Relaxed structures: P3121 AlPO4(0001) on Fd-3m Si(111)

4 cells of AlPO4(0001) on 7 of Si(111), with [2-1-10] along [2-31]; the film is strained by +3.9% and +3.9% in the plane and −2.9% along its normal. The learned potential PET-MAD placed the film on the substrate, for up to three pairs of terminations. DFT then relaxed up to 6 Å on each side of the interface, with the rest of the substrate held and the rest of the film rigid, and the same atoms of each slab alone.

The interface (24 Al, 7 H, 96 O, 24 P and 112 Si atoms), relaxed in r2SCAN+rVV10:
263
Lattice="-1.9202 9.9774 0 -7.6806 -6.6516 0 0 0 60.48" pbc="T T F"
H -5.749 -3.32 7.122
H -7.669 0.006 7.122
H -3.829 0.006 7.122
H -9.589 3.332 7.122
H -5.749 3.332 7.122
H -1.909 3.332 7.122
H -3.829 6.657 7.122
Si -5.752 -3.322 8.616
Si -7.672 0.004 8.616
Si -3.832 0.004 8.616
Si -9.592 3.33 8.616
Si -5.752 3.33 8.616
Si -1.911 3.33 8.616
Si -3.832 6.655 8.616
Si -7.673 -2.215 9.372
Si -3.833 -2.215 9.372
Si -5.753 1.111 9.372
Si -1.913 1.111 9.372
Si -7.673 4.437 9.372
Si -3.833 4.437 9.372
Si -1.912 7.763 9.372
Si -7.671 -2.214 11.721
Si -3.831 -2.214 11.721
Si -5.751 1.112 11.721
Si -1.911 1.112 11.721
Si -7.671 4.438 11.721
Si -3.831 4.438 11.721
Si -1.911 7.764 11.721
Si -7.671 -4.431 12.501
Si -5.751 -1.106 12.501
Si -1.911 -1.106 12.501
Si -7.671 2.22 12.501
Si -3.831 2.22 12.501
Si -5.751 5.546 12.501
Si -1.91 5.546 12.501
Si -7.681 -4.434 14.848
Si -5.76 -1.109 14.848
Si -1.92 -1.109 14.848
Si -7.681 2.217 14.848
Si -3.84 2.217 14.848
Si -5.76 5.543 14.848
Si -1.92 5.543 14.848
Si -5.76 -3.326 15.632
Si -7.681 0 15.632
Si -3.84 0 15.632
Si 0 0 15.632
Si -5.76 3.326 15.632
Si -1.92 3.326 15.632
Si -3.84 6.652 15.632
Si -5.76 -3.326 17.983
Si -7.681 0 17.983
Si -3.84 0 17.983
Si 0 0 17.983
Si -5.76 3.326 17.983
Si -1.92 3.326 17.983
Si -3.84 6.652 17.983
Si -7.681 -2.217 18.767
Si -3.84 -2.217 18.767
Si -5.76 1.109 18.767
Si -1.92 1.109 18.767
Si -7.681 4.434 18.767
Si -3.84 4.434 18.767
Si -1.92 7.76 18.767
Si -7.681 -2.217 21.119
Si -3.84 -2.217 21.119
Si -5.76 1.109 21.119
Si -1.92 1.109 21.119
Si -7.681 4.434 21.119
Si -3.84 4.434 21.119
Si -1.92 7.76 21.119
Si -7.681 -4.434 21.903
Si -5.76 -1.109 21.903
Si -1.92 -1.109 21.903
Si -7.681 2.217 21.903
Si -3.84 2.217 21.903
Si -5.76 5.543 21.903
Si -1.92 5.543 21.903
Si -7.681 -4.434 24.254
Si -5.76 -1.109 24.254
Si -1.92 -1.109 24.254
Si -7.681 2.217 24.254
Si -3.84 2.217 24.254
Si -5.76 5.543 24.254
Si -1.92 5.543 24.254
Si -5.76 -3.326 25.038
Si -7.681 0 25.038
Si -3.84 0 25.038
Si 0 0 25.038
Si -5.76 3.326 25.038
Si -1.92 3.326 25.038
Si -3.84 6.652 25.038
Si -5.799 -3.347 27.38
Si -7.67 -0.031 27.414
Si -3.861 0.035 27.374
Si -9.578 3.322 27.385
Si -5.774 3.324 27.433
Si -1.944 3.303 27.389
Si -3.817 6.686 27.374
Si -3.877 -2.199 28.008
Si -3.83 4.476 28.133
Si -7.717 -2.268 28.201
Si -5.774 1.087 28.25
Si -1.906 1.07 28.156
Si -7.698 4.436 28.225
Si -1.869 7.772 28.181
Si -3.835 -2.26 30.288
Si -1.966 0.967 30.497
Si -3.861 4.543 30.468
Si -1.856 7.833 30.543
Si -7.745 -2.37 30.584
Si -7.693 4.465 30.609
Si -5.735 1.031 30.658
Si -3.782 2.294 31.126
Si -5.768 -1.31 31.243
Si -1.879 5.607 31.238
Si -1.963 -1.265 31.314
Si -5.776 5.615 31.296
Si -7.799 -4.652 31.425
Si -7.574 2.271 31.385
O -5.931 -1.843 32.902
Al -4.832 7.145 32.934
O -1.678 5.843 32.985
O -0.307 1.588 33.147
O -7.378 2.446 33.117
Al -3.56 2.685 33.438
O -3.992 6.002 34.027
O -3.768 -1.893 34.18
O -2.649 1.393 34.171
O -5.082 2.915 34.2
P -5.282 -1.78 34.298
P -6.604 2.97 34.337
P -2.52 5.766 34.263
P -1.149 1.122 34.356
O -6.987 4.412 34.632
O -0.953 -0.364 34.658
O -2.417 4.246 34.716
O -5.674 -0.437 34.88
O -5.788 -2.934 35.179
O -2.03 6.8 35.295
O -6.932 2.041 35.513
O -0.755 2.016 35.556
Al -5.098 -4.378 35.921
Al -2.689 8.372 35.928
Al -5.954 0.72 36.111
Al -1.626 3.432 36.127
O -8.154 -2.087 36.726
O -4.395 1.194 36.739
O -5.54 5.996 36.819
O -9.278 2.606 36.932
O -4.065 8.002 36.979
O -6.032 -5.192 37.128
O -2.974 3.189 37.219
O -6.869 -0.014 37.368
P -3.951 2.169 37.828
P -8.813 3.746 37.821
P -4.979 7.058 37.779
P -7.783 -1.122 37.852
O -4.252 -2.131 38.376
O -0.411 1.195 38.376
O -5.212 2.858 38.376
O -1.371 6.184 38.376
O -7.054 -1.909 38.937
O -3.213 1.417 38.937
O -8.014 3.079 38.937
O -4.173 6.405 38.937
Al -5.482 -2.243 39.609
Al -1.642 1.083 39.609
Al -6.442 2.746 39.609
Al -2.602 6.072 39.609
O -5.402 -3.855 40.27
O -1.562 -0.529 40.27
O -6.363 1.133 40.27
O -2.522 4.459 40.27
O -5.163 -1.024 40.82
O -1.322 2.302 40.82
O -6.123 3.964 40.82
O -2.282 7.29 40.82
P -5.669 0.315 41.364
P -1.829 3.641 41.364
P -6.629 5.304 41.364
P -2.789 8.63 41.364
O -8.3 -2.237 41.895
O -4.459 1.089 41.895
O -9.26 2.752 41.895
O -5.42 6.078 41.895
O -5.742 -4.913 42.467
O -1.902 -1.587 42.467
O -6.702 0.075 42.467
O -2.862 3.401 42.467
Al -7.782 -1.119 43.131
Al -3.942 2.207 43.131
Al -8.742 3.87 43.131
Al -4.902 7.195 43.131
O -4.418 -2.043 43.792
O -0.578 1.283 43.792
O -5.378 2.946 43.792
O -1.538 6.271 43.792
O -6.888 -2.004 44.346
O -3.048 1.322 44.346
O -7.848 2.985 44.346
O -4.008 6.311 44.346
P -5.474 -2.237 44.885
P -1.633 1.089 44.885
P -6.434 2.752 44.885
P -2.593 6.078 44.885
O -5.409 -3.673 45.414
O -1.568 -0.347 45.414
O -6.369 1.316 45.414
O -2.529 4.642 45.414
O -5.162 -1.223 45.989
O -1.322 2.103 45.989
O -6.122 3.766 45.989
O -2.282 7.091 45.989
Al -5.659 0.31 46.651
Al -1.819 3.636 46.651
Al -6.619 5.299 46.651
Al -2.779 8.625 46.651
O -8.146 -2.136 47.311
O -4.306 1.19 47.311
O -9.106 2.853 47.311
O -5.266 6.179 47.311
O -5.912 -5.009 47.866
O -2.071 -1.684 47.866
O -6.872 -0.021 47.866
O -3.031 3.305 47.866
P -7.686 -1.192 48.43
P -3.867 2.149 48.428
P -8.646 3.796 48.43
P -4.827 7.138 48.428
O -4.136 -2.273 49.116
O -0.259 1.069 49.147
O -5.096 2.716 49.116
O -1.219 6.058 49.147
O -6.857 -2.001 49.413
O -3.031 1.367 49.436
O -7.817 2.988 49.413
O -3.992 6.356 49.436
Al -5.392 -2.326 50.314
Al -1.592 1.013 50.28
Al -6.352 2.662 50.314
Al -2.552 6.001 50.28
O -5.751 -4.022 50.889
O -6.711 0.966 50.889
O -1.675 -0.617 50.97
O -2.635 4.372 50.97
O -5.155 -0.993 51.412
O -0.915 2.43 51.401
O -6.115 3.996 51.412
O -1.875 7.419 51.401
O -8.175 -1.681 51.926
O -9.135 3.307 51.926
Al -6.997 -4.92 51.991
Al -7.957 0.069 51.991
P -5.516 0.398 51.954
O -4.465 1.414 52.009
P -1.621 3.874 52.035
P -6.476 5.387 51.954
O -5.425 6.403 52.009
P -2.581 8.863 52.035
O -5.608 -4.772 53.095
O -6.568 0.217 53.095
O -2.057 3.525 53.376
O -3.017 8.514 53.376

The strained slab of P3121 AlPO4(0001) alone (24 Al, 96 O and 24 P atoms), relaxed in r2SCAN+rVV10:
144
Lattice="-1.9202 9.9774 0 -7.6806 -6.6516 0 0 0 33.6" pbc="T T F"
O -2.568 5.001 6.506
O -5.109 -2.853 6.675
O -6.443 3.86 6.928
O -1.767 1.813 6.981
Al -2.675 3.265 7.129
Al -6.275 5.616 7.232
O -4.311 2.697 7.331
O -7.155 -5.656 7.735
O -4.58 5.866 7.671
P -3.075 5.652 7.822
O -7.38 -2.552 7.889
P -5.703 2.925 7.929
P -5.916 -2.5 7.981
P -0.897 1.091 8.094
O -6.276 1.542 8.298
O -1.514 -0.319 8.446
O -2.48 6.895 8.468
O -5.373 -1.226 8.69
O -2.713 4.354 8.705
O -5.219 -3.801 8.773
O -5.678 3.755 9.23
O -1.248 1.951 9.355
Al -5.766 0.298 9.535
Al -3.056 8.331 9.519
Al -6.805 4.894 9.938
Al -1.766 3.458 9.954
O -4.46 1.112 10.449
O -4.381 7.56 10.409
O -8.206 -2.186 10.522
O -8.246 4.208 10.474
O -6.926 -0.095 10.846
O -2.047 8.932 10.884
O -3.095 3.198 11.015
O -5.844 5.617 11.127
P -7.81 -1.141 11.549
P -4.023 2.11 11.542
P -9.028 3.484 11.547
P -5.131 6.883 11.559
O -4.282 -2.143 12.1
O -0.442 1.183 12.1
O -5.242 2.846 12.1
O -1.402 6.171 12.1
O -7.084 -1.922 12.661
O -3.244 1.404 12.661
O -8.044 3.067 12.661
O -4.204 6.393 12.661
Al -5.512 -2.255 13.332
Al -1.672 1.07 13.332
Al -6.472 2.733 13.332
Al -2.632 6.059 13.332
O -5.433 -3.868 13.994
O -1.593 -0.542 13.994
O -6.393 1.121 13.994
O -2.553 4.447 13.994
O -5.193 -1.037 14.544
O -1.353 2.289 14.544
O -6.153 3.952 14.544
O -2.313 7.278 14.544
P -5.699 0.303 15.087
P -1.859 3.629 15.087
P -6.659 5.292 15.087
P -2.819 8.617 15.087
O -8.33 -2.249 15.619
O -4.49 1.076 15.619
O -9.29 2.739 15.619
O -5.45 6.065 15.619
O -5.773 -4.926 16.191
O -1.933 -1.6 16.191
O -6.733 0.063 16.191
O -2.893 3.389 16.191
Al -7.812 -1.132 16.855
Al -3.972 2.194 16.855
Al -8.773 3.857 16.855
Al -4.932 7.183 16.855
O -4.449 -2.056 17.516
O -0.608 1.27 17.516
O -5.409 2.933 17.516
O -1.568 6.259 17.516
O -6.919 -2.016 18.07
O -3.079 1.309 18.07
O -7.879 2.972 18.07
O -4.039 6.298 18.07
P -5.504 -2.249 18.609
P -1.664 1.076 18.609
P -6.464 2.739 18.609
P -2.624 6.065 18.609
O -5.439 -3.685 19.137
O -1.599 -0.359 19.137
O -6.399 1.304 19.137
O -2.559 4.629 19.137
O -5.192 -1.236 19.713
O -1.352 2.09 19.713
O -6.152 3.753 19.713
O -2.312 7.079 19.713
Al -5.69 0.298 20.375
Al -1.849 3.624 20.375
Al -6.65 5.287 20.375
Al -2.809 8.612 20.375
O -8.176 -2.148 21.035
O -4.336 1.178 21.035
O -9.136 2.841 21.035
O -5.296 6.166 21.035
O -5.942 -5.022 21.59
O -2.102 -1.696 21.59
O -6.902 -0.033 21.59
O -3.062 3.293 21.59
P -7.716 -1.205 22.154
P -3.897 2.137 22.152
P -8.676 3.784 22.154
P -4.857 7.126 22.152
O -4.166 -2.286 22.84
O -5.126 2.703 22.84
O -0.29 1.057 22.871
O -1.25 6.046 22.871
O -6.887 -2.013 23.136
O -7.847 2.975 23.136
O -3.062 1.354 23.16
O -4.022 6.343 23.16
Al -5.423 -2.339 24.037
Al -1.622 1 24.003
Al -6.383 2.65 24.037
Al -2.582 5.989 24.003
O -5.782 -4.035 24.613
O -6.742 0.954 24.613
O -1.706 -0.63 24.694
O -2.666 4.359 24.694
O -5.186 -1.005 25.136
O -0.945 2.417 25.125
O -6.146 3.983 25.136
O -1.905 7.406 25.125
O -8.206 -1.694 25.649
O -9.166 3.295 25.649
Al -7.027 -4.932 25.715
Al -7.987 0.057 25.715
P -5.547 0.386 25.678
O -4.495 1.402 25.733
P -6.507 5.375 25.678
O -5.455 6.391 25.733
P -1.652 3.861 25.759
P -2.612 8.85 25.759
O -5.638 -4.784 26.818
O -6.598 0.204 26.818
O -2.087 3.513 27.1
O -3.047 8.502 27.1
